Relaxed structures: HfNI on BiClTe

In the stack, the two sheets are strained by up to about 3% to share a cell.

The stack (Bi3Cl3Hf8I8N8Te3), relaxed in r2SCAN+rVV10:
33
Lattice="7.3657 0 0 -3.6828 6.3789 0 0 0 28.115" pbc="T T F"
Cl 2.455 0.002 7.003
Cl 6.136 2.125 7.003
Cl 2.457 4.252 7.003
Bi 0 0 8.623
Bi 3.683 2.126 8.623
Bi 0 4.253 8.623
Te 1.224 2.13 10.391
Te -2.449 4.252 10.386
Te 1.225 6.376 10.393
I 2.155 1.229 14.194
I 5.837 1.237 14.19
I 0.309 4.421 14.184
I 3.987 4.424 14.201
Hf 0.31 2.296 16.39
Hf 3.993 2.296 16.391
Hf -1.531 5.486 16.39
Hf 2.152 5.486 16.39
N 0.31 0.171 16.787
N 3.994 0.17 16.787
N -1.531 3.36 16.787
N 2.151 3.359 16.787
N 0.31 2.296 18.522
N 3.993 2.296 18.522
N -1.531 5.486 18.522
N 2.152 5.485 18.522
Hf 0.31 0.17 18.923
Hf 3.993 0.17 18.923
Hf -1.531 3.359 18.923
Hf 2.151 3.359 18.923
I 2.151 1.233 21.116
I 5.834 1.233 21.116
I 0.31 4.423 21.116
I 3.993 4.423 21.116
